Relaxed crystal structures

MgTi5O10 (P21/m), relaxed in r2SCAN:
{"group": "P2_1/m", "cell": {"a": 5.221, "b": 9.99, "c": 7.477, "beta": 109.5}, "sites": [["Mg", "2e", 0.0399, 0.25, 0.1534], ["Ti", "2e", 0.5434, 0.25, 0.6545], ["Ti", "4f", 0.0465, 0.0622, 0.8208], ["Ti", "4f", 0.4546, 0.565, 0.6835], ["O", "2e", 0.4165, 0.25, 0.3697], ["O", "2e", 0.9089, 0.25, 0.8572], ["O", "4f", 0.1831, 0.6117, 0.7722], ["O", "4f", 0.2182, 0.067, 0.0953], ["O", "4f", 0.2858, 0.5687, 0.4056], ["O", "4f", 0.3222, 0.118, 0.7264]]}

MgTiPt6 (Fm-3m), relaxed in r2SCAN:
{"group": "Fm-3m", "cell": {"a": 7.839}, "sites": [["Mg", "4a", 0, 0, 0], ["Ti", "4b", 0.5, 0.5, 0.5], ["Pt", "24d", 0, 0.25, 0.25]]}

Mg2Ti3Pt23 (R-3m), relaxed in r2SCAN:
{"group": "R-3m", "cell": {"a": 5.543, "c": 47.78}, "sites": [["Ti", "3a", 0, 0, 0], ["Pt", "9e", 0.5, 0, 0], ["Mg", "6c", 0, 0, 0.286], ["Pt", "18h", 0.1666, 0.8334, 0.0471], ["Ti", "6c", 0, 0, 0.4293], ["Pt", "18h", 0.8335, 0.1665, 0.0942], ["Pt", "6c", 0, 0, 0.1429], ["Pt", "18h", 0.4994, 0.5006, 0.1416]]}

Mg2Ti3Pt21Cu2 (R-3m), relaxed in r2SCAN:
{"group": "R-3m", "cell": {"a": 5.518, "c": 47.352}, "sites": [["Ti", "3a", 0, 0, 0], ["Pt", "9e", 0.5, 0, 0], ["Mg", "6c", 0, 0, 0.2851], ["Pt", "18h", 0.1667, 0.8333, 0.0478], ["Ti", "6c", 0, 0, 0.4299], ["Pt", "18h", 0.8343, 0.1657, 0.0956], ["Cu", "6c", 0, 0, 0.1434], ["Pt", "18h", 0.4993, 0.5007, 0.1427]]}

Mg2Ti3Pd23 (R-3m), relaxed in r2SCAN:
{"group": "R-3m", "cell": {"a": 5.531, "c": 47.297}, "sites": [["Ti", "3a", 0, 0, 0], ["Pd", "9e", 0.5, 0, 0], ["Ti", "6c", 0, 0, 0.2842], ["Pd", "18h", 0.1648, 0.8352, 0.0466], ["Mg", "6c", 0, 0, 0.4288], ["Pd", "18h", 0.832, 0.168, 0.0941], ["Pd", "6c", 0, 0, 0.1423], ["Pd", "18h", 0.5003, 0.4997, 0.1425]]}

Mg2Ti3Pd19Au4 (C2/m), relaxed in r2SCAN:
{"group": "C2/m", "cell": {"a": 9.651, "b": 5.579, "c": 16.231, "beta": 101.51}, "sites": [["Ti", "2a", 0, 0, 0], ["Pd", "2b", 0, 0.5, 0], ["Pd", "4e", 0.25, 0.25, 0], ["Ti", "4i", 0.715, 0, 0.1459], ["Pd", "4i", 0.2113, 0, 0.1379], ["Pd", "8j", 0.9643, 0.2466, 0.1376], ["Mg", "4i", 0.4292, 0, 0.2812], ["Pd", "4i", 0.9269, 0, 0.2781], ["Pd", "8j", 0.677, 0.2479, 0.2786], ["Pd", "4i", 0.1404, 0, 0.4241], ["Pd", "4i", 0.6407, 0, 0.4253], ["Au", "8j", 0.3898, 0.2505, 0.4253]]}

Mg2Ti3Pd17Au6 (R-3m), relaxed in r2SCAN:
{"group": "R-3m", "cell": {"a": 5.593, "c": 47.99}, "sites": [["Ti", "3a", 0, 0, 0], ["Pd", "9e", 0.5, 0, 0], ["Ti", "6c", 0, 0, 0.2853], ["Pd", "18h", 0.1644, 0.8356, 0.0456], ["Mg", "6c", 0, 0, 0.4257], ["Pd", "18h", 0.8329, 0.1671, 0.0922], ["Pd", "6c", 0, 0, 0.141], ["Au", "18h", 0.5004, 0.4996, 0.1411]]}

Mg2Ti3Pd17Au6 (P-1), relaxed in r2SCAN:
{"group": "P-1", "cell": {"a": 9.686, "b": 5.593, "c": 16.337, "alpha": 90.16, "beta": 101.33, "gamma": 90.02}, "sites": [["Ti", "1a", 0, 0, 0], ["Ti", "1e", 0.5, 0.5, 0], ["Pd", "1c", 0, 0.5, 0], ["Pd", "1d", 0.5, 0, 0], ["Pd", "2i", 0.2501, 0.25, 0.0002], ["Pd", "2i", 0.25, 0.7499, 0.0002], ["Ti", "2i", 0.7145, 0.0003, 0.1444], ["Ti", "2i", 0.215, 0.5001, 0.1446], ["Pd", "2i", 0.2096, 0.001, 0.1366], ["Pd", "2i", 0.7096, 0.501, 0.1364], ["Pd", "2i", 0.9629, 0.2474, 0.1364], ["Pd", "2i", 0.9626, 0.7544, 0.1363], ["Pd", "2i", 0.4631, 0.7486, 0.1367], ["Pd", "2i", 0.4633, 0.2546, 0.1367], ["Mg", "2i", 0.4247, 0.0052, 0.279], ["Mg", "2i", 0.9256, 0.5011, 0.2768], ["Pd", "2i", 0.925, 0.0014, 0.2763], ["Pd", "2i", 0.4222, 0.5014, 0.2758], ["Pd", "2i", 0.6756, 0.2497, 0.2761], ["Pd", "2i", 0.6756, 0.7539, 0.2761], ["Pd", "2i", 0.176, 0.2519, 0.2764], ["Pd", "2i", 0.1747, 0.751, 0.2758], ["Pd", "2i", 0.1421, 0.001, 0.4222], ["Pd", "2i", 0.3906, 0.2501, 0.4236], ["Au", "2i", 0.1425, 0.4981, 0.4215], ["Au", "2i", 0.6403, 0.0007, 0.4252], ["Au", "2i", 0.6383, 0.4999, 0.4228], ["Au", "2i", 0.3893, 0.7526, 0.4224], ["Au", "2i", 0.8923, 0.2491, 0.4237], ["Au", "2i", 0.8925, 0.7521, 0.4234]]}

Mg2Ti3Pd17Au6 (P4/mmm), relaxed in r2SCAN:
{"group": "P4/mmm", "cell": {"a": 3.961, "c": 27.585}, "sites": [["Ti", "1a", 0, 0, 0], ["Pd", "1c", 0.5, 0.5, 0], ["Pd", "4i", 0, 0.5, 0.0672], ["Au", "2g", 0, 0, 0.1415], ["Pd", "2h", 0.5, 0.5, 0.1409], ["Pd", "4i", 0, 0.5, 0.2159], ["Ti", "2g", 0, 0, 0.28], ["Pd", "2h", 0.5, 0.5, 0.2839], ["Pd", "4i", 0, 0.5, 0.3511], ["Mg", "2g", 0, 0, 0.4207], ["Au", "2h", 0.5, 0.5, 0.4234], ["Au", "2e", 0, 0.5, 0.5]]}

Mg2Ti3Pd17Au6 (P4/mmm), relaxed in r2SCAN:
{"group": "P4/mmm", "cell": {"a": 3.996, "c": 27.119}, "sites": [["Pd", "1a", 0, 0, 0], ["Ti", "1c", 0.5, 0.5, 0], ["Pd", "4i", 0, 0.5, 0.0674], ["Au", "2g", 0, 0, 0.142], ["Au", "2h", 0.5, 0.5, 0.144], ["Pd", "4i", 0, 0.5, 0.2183], ["Ti", "2g", 0, 0, 0.2875], ["Pd", "2h", 0.5, 0.5, 0.2855], ["Pd", "4i", 0, 0.5, 0.3539], ["Mg", "2g", 0, 0, 0.4293], ["Au", "2h", 0.5, 0.5, 0.4271], ["Pd", "2e", 0, 0.5, 0.5]]}

Mg2Ti3Pt23 (P4/mmm), relaxed in r2SCAN:
{"group": "P4/mmm", "cell": {"a": 3.921, "c": 27.574}, "sites": [["Pt", "1a", 0, 0, 0], ["Ti", "1c", 0.5, 0.5, 0], ["Pt", "4i", 0, 0.5, 0.0687], ["Pt", "2g", 0, 0, 0.1411], ["Pt", "2h", 0.5, 0.5, 0.1454], ["Pt", "4i", 0, 0.5, 0.2177], ["Ti", "2g", 0, 0, 0.2877], ["Pt", "2h", 0.5, 0.5, 0.2862], ["Pt", "4i", 0, 0.5, 0.3561], ["Mg", "2g", 0, 0, 0.4299], ["Pt", "2h", 0.5, 0.5, 0.4281], ["Pt", "2e", 0, 0.5, 0.5]]}

Mg2Ti3Pt23 (Pmmm), relaxed in r2SCAN:
{"group": "Pmmm", "cell": {"a": 3.918, "b": 3.919, "c": 27.606}, "sites": [["Ti", "1a", 0, 0, 0], ["Pt", "1f", 0.5, 0.5, 0], ["Pt", "2r", 0, 0.5, 0.0694], ["Pt", "2s", 0.5, 0, 0.0693], ["Mg", "2q", 0, 0, 0.1426], ["Pt", "2t", 0.5, 0.5, 0.1415], ["Pt", "2r", 0, 0.5, 0.2116], ["Pt", "2s", 0.5, 0, 0.2147], ["Pt", "2q", 0, 0, 0.2883], ["Pt", "2t", 0.5, 0.5, 0.2867], ["Ti", "2r", 0, 0.5, 0.3576], ["Pt", "2s", 0.5, 0, 0.3564], ["Pt", "2q", 0, 0, 0.4256], ["Pt", "2t", 0.5, 0.5, 0.4256], ["Pt", "1g", 0, 0.5, 0.5], ["Pt", "1d", 0.5, 0, 0.5]]}

Mg2Ti3Pt23 (P2/m), relaxed in r2SCAN:
{"group": "P2/m", "cell": {"a": 6.221, "b": 3.965, "c": 17.526, "beta": 98.06}, "sites": [["Ti", "1a", 0, 0, 0], ["Pt", "2n", 0.714, 0.5, 0.0339], ["Pt", "2m", 0.4171, 0, 0.0709], ["Pt", "2n", 0.1371, 0.5, 0.1077], ["Pt", "2m", 0.857, 0, 0.139], ["Mg", "2n", 0.5706, 0.5, 0.1789], ["Pt", "2m", 0.2814, 0, 0.2187], ["Pt", "2n", 0.0009, 0.5, 0.251], ["Pt", "2m", 0.7209, 0, 0.287], ["Pt", "2n", 0.4317, 0.5, 0.3225], ["Ti", "2m", 0.1428, 0, 0.3566], ["Pt", "2n", 0.8666, 0.5, 0.3921], ["Pt", "2m", 0.5515, 0, 0.426], ["Pt", "2n", 0.2794, 0.5, 0.4649], ["Pt", "1c", 0, 0, 0.5]]}

Ti3Pt25 (P2/m), relaxed in r2SCAN:
{"group": "P2/m", "cell": {"a": 6.236, "b": 3.927, "c": 17.556, "beta": 97.84}, "sites": [["Ti", "1a", 0, 0, 0], ["Pt", "2n", 0.7168, 0.5, 0.0329], ["Pt", "2m", 0.4122, 0, 0.0713], ["Pt", "2n", 0.1322, 0.5, 0.1061], ["Pt", "2m", 0.8527, 0, 0.138], ["Pt", "2n", 0.5696, 0.5, 0.178], ["Pt", "2m", 0.2849, 0, 0.2196], ["Pt", "2n", 0.0044, 0.5, 0.2521], ["Pt", "2m", 0.7254, 0, 0.2869], ["Pt", "2n", 0.4243, 0.5, 0.3232], ["Ti", "2m", 0.1419, 0, 0.3562], ["Pt", "2n", 0.8627, 0.5, 0.3922], ["Pt", "2m", 0.5526, 0, 0.4266], ["Pt", "2n", 0.2778, 0.5, 0.4644], ["Pt", "1c", 0, 0, 0.5]]}

Mg2Ti3Pt23 (P4mm), relaxed in r2SCAN:
{"group": "P4mm", "cell": {"a": 3.92, "c": 27.576}, "sites": [["Pt", "1a", 0, 0, 0], ["Ti", "1b", 0.5, 0.5, -0.0006], ["Pt", "2c", 0.5, 0, 0.0687], ["Pt", "1a", 0, 0, 0.1411], ["Pt", "1b", 0.5, 0.5, 0.1452], ["Pt", "2c", 0.5, 0, 0.2177], ["Ti", "1a", 0, 0, 0.2876], ["Pt", "1b", 0.5, 0.5, 0.2863], ["Pt", "2c", 0.5, 0, 0.356], ["Mg", "1a", 0, 0, 0.4288], ["Pt", "1b", 0.5, 0.5, 0.4284], ["Pt", "2c", 0.5, 0, 0.5012], ["Ti", "1a", 0, 0, 0.5702], ["Pt", "1b", 0.5, 0.5, 0.5708], ["Pt", "2c", 0.5, 0, 0.6403], ["Mg", "1a", 0, 0, 0.7131], ["Pt", "1b", 0.5, 0.5, 0.7123], ["Pt", "2c", 0.5, 0, 0.7833], ["Pt", "1a", 0, 0, 0.8589], ["Pt", "1b", 0.5, 0.5, 0.8544], ["Pt", "2c", 0.5, 0, 0.9312]]}
